Relaxed structures from a DFT study of Fe on In's site in In2O3 (Ia-3); on the In site with 6 O at a mean 2.19 Å

They can include metastable forms, forms that only their symmetry keeps from distorting, and reference structures, such as a clean host or a free molecule. Many lattices were held, and may come from another functional. Learned potentials proposed many of the starting structures, and made any amorphous part.

A supercell with the defect (1 Fe, 63 In and 96 O atoms, charge +1, net moment 6 μB), relaxed in HSE06:
160
Lattice="0 -10.157 -10.157 0 -10.157 10.157 -10.157 0 10.157" pbc="T T T"
In -2.194 -10.154 -7.619
In -0.003 -7.614 -7.271
O -0.971 -11.574 -6.424
O -1.428 -8.815 -6.042
In -2.521 -12.363 -5.09
O -1.415 -13.9 -4.103
O -3.696 -8.816 -4.098
O -4.073 -11.59 -3.747
O -1.332 -11.13 -3.657
O -0.968 -6.496 -3.735
In -2.187 -15.247 -2.536
In -2.865 -10.157 -2.539
In -2.187 -5.067 -2.542
In -5.051 -12.701 -2.235
O -6.411 -10.924 -1.681
O -3.732 -14.264 -1.423
O -1.332 -9.183 -1.422
O -0.968 -13.818 -1.343
O -4.073 -8.724 -1.331
O -0.952 -3.632 -1.339
O -1.415 -16.586 -0.973
O -3.696 -11.498 -0.98
O -1.415 -6.414 -0.976
In -5.076 -15.219 0.002
In -0.001 -15.244 0.005
In -2.539 -13.037 -0.005
In -7.668 -12.369 0.025
In -5.068 -10.12 -0.015
In -2.522 -7.951 0.011
In -5.078 -5.073 0.006
In -0.01 -5.082 0
In -2.541 -2.878 -0.002
O -3.663 -16.573 0.977
O -1.427 -11.498 0.963
O -6.503 -8.817 0.957
O -3.653 -6.419 0.972
O -1.413 -1.338 0.96
O -0.969 -18.891 1.339
O -4.115 -13.803 1.338
O -6.07 -11.572 1.25
O -0.971 -8.74 1.345
O -4.109 -3.653 1.341
O -1.349 -14.265 1.419
O -8.825 -11.128 1.422
O -3.735 -9.182 1.427
O -6.424 -6.056 1.418
O -1.349 -4.107 1.419
In -0.003 -12.7 2.193
In -5.079 -7.612 2.195
In -0.019 -2.544 2.202
In -2.884 -15.235 2.539
In -2.194 -10.16 2.541
In -7.282 -10.147 2.527
In -2.887 -5.078 2.539
In -5.085 -12.696 2.864
In -0.019 -7.613 2.877
In -5.079 -2.545 2.884
O -3.741 -11.135 3.645
O -4.115 -16.668 3.74
O -1.349 -16.206 3.66
O -6.423 -14.277 3.66
O -9.19 -13.814 3.734
O -0.969 -11.579 3.739
O -8.817 -9.184 3.654
O -6.054 -8.741 3.725
O -4.109 -6.504 3.737
O -1.349 -6.05 3.659
O -6.424 -4.101 3.661
O -3.735 -0.975 3.652
O -3.663 -13.898 4.102
O -6.5 -11.512 4.063
O -1.413 -8.818 4.119
O -8.738 -6.416 4.107
O -3.654 -3.738 4.107
In -2.54 -17.434 5.084
In -5.076 -15.253 5.076
In -0.001 -15.229 5.075
In -7.615 -13.049 5.073
In -2.543 -12.358 5.076
In -10.148 -10.157 5.081
In -5.08 -10.158 5.07
In -7.618 -7.961 5.077
In -2.542 -7.279 5.08
In -5.078 -5.086 5.07
In -0.008 -5.075 5.078
In -7.619 -2.864 5.095
In -5.068 -0.037 5.093
O -8.722 -11.508 6.045
O -6.492 -16.681 6.071
O -1.415 -13.885 6.051
O -3.66 -8.819 6.051
O -6.5 -6.423 6.052
O -6.049 -13.855 6.421
O -4.114 -11.586 6.415
O -9.181 -8.738 6.423
O -0.952 -6.525 6.418
O -6.043 -3.663 6.416
O -3.732 -16.207 6.501
O -8.805 -14.28 6.499
O -1.336 -11.126 6.505
O -6.418 -9.189 6.493
O -3.727 -6.051 6.5
O -8.811 -4.084 6.499
O -6.411 -19.546 6.759
In -5.051 -17.769 7.313
In -10.146 -12.701 7.276
In -5.079 -7.613 7.274
In -7.274 -15.248 7.625
In -7.956 -10.157 7.617
In -2.89 -10.157 7.618
In -7.274 -5.066 7.61
In -10.144 -17.787 7.957
In -5.08 -12.701 7.962
In -10.146 -7.613 7.96
O -8.811 -16.229 8.737
O -3.727 -14.263 8.735
O -6.418 -11.125 8.743
O -1.336 -9.188 8.73
O -8.806 -6.034 8.737
O -6.044 -16.651 8.819
O -9.181 -11.576 8.812
O -4.114 -8.728 8.821
O -6.049 -6.459 8.814
O -9.094 -1.381 8.788
O -8.698 -19.03 9.113
O -6.5 -13.891 9.183
O -3.66 -11.495 9.185
O -8.722 -8.806 9.191
O -6.493 -3.633 9.165
In -7.621 -17.449 10.141
In -10.151 -20.304 10.151
In -7.618 -12.353 10.159
In -10.151 -10.157 10.155
In -5.08 -10.155 10.168
In -2.544 -7.956 10.16
In -7.615 -7.265 10.163
O -8.737 -13.897 11.129
O -8.749 -3.744 11.133
O -6.499 -8.802 11.173
O -9.181 -16.672 11.492
O -6.054 -11.572 11.51
O -9.19 -6.499 11.502
O -8.817 -11.129 11.581
O -3.741 -9.179 11.59
O -6.423 -6.036 11.576
In -5.085 -7.618 12.372
In -7.958 -15.235 12.696
In -7.281 -10.167 12.708
In -7.969 -5.078 12.696
O -8.825 -9.186 13.814
O -9.181 -13.799 13.901
O -6.07 -8.741 13.985
O -6.503 -11.497 14.278
O -8.75 -6.413 14.26
In -10.15 -10.168 15.242
In -7.668 -7.945 15.211
O -8.698 -11.441 16.28
O -9.094 -8.776 16.604
In -10.145 -12.683 17.435
Fe -8.063 -10.157 17.774
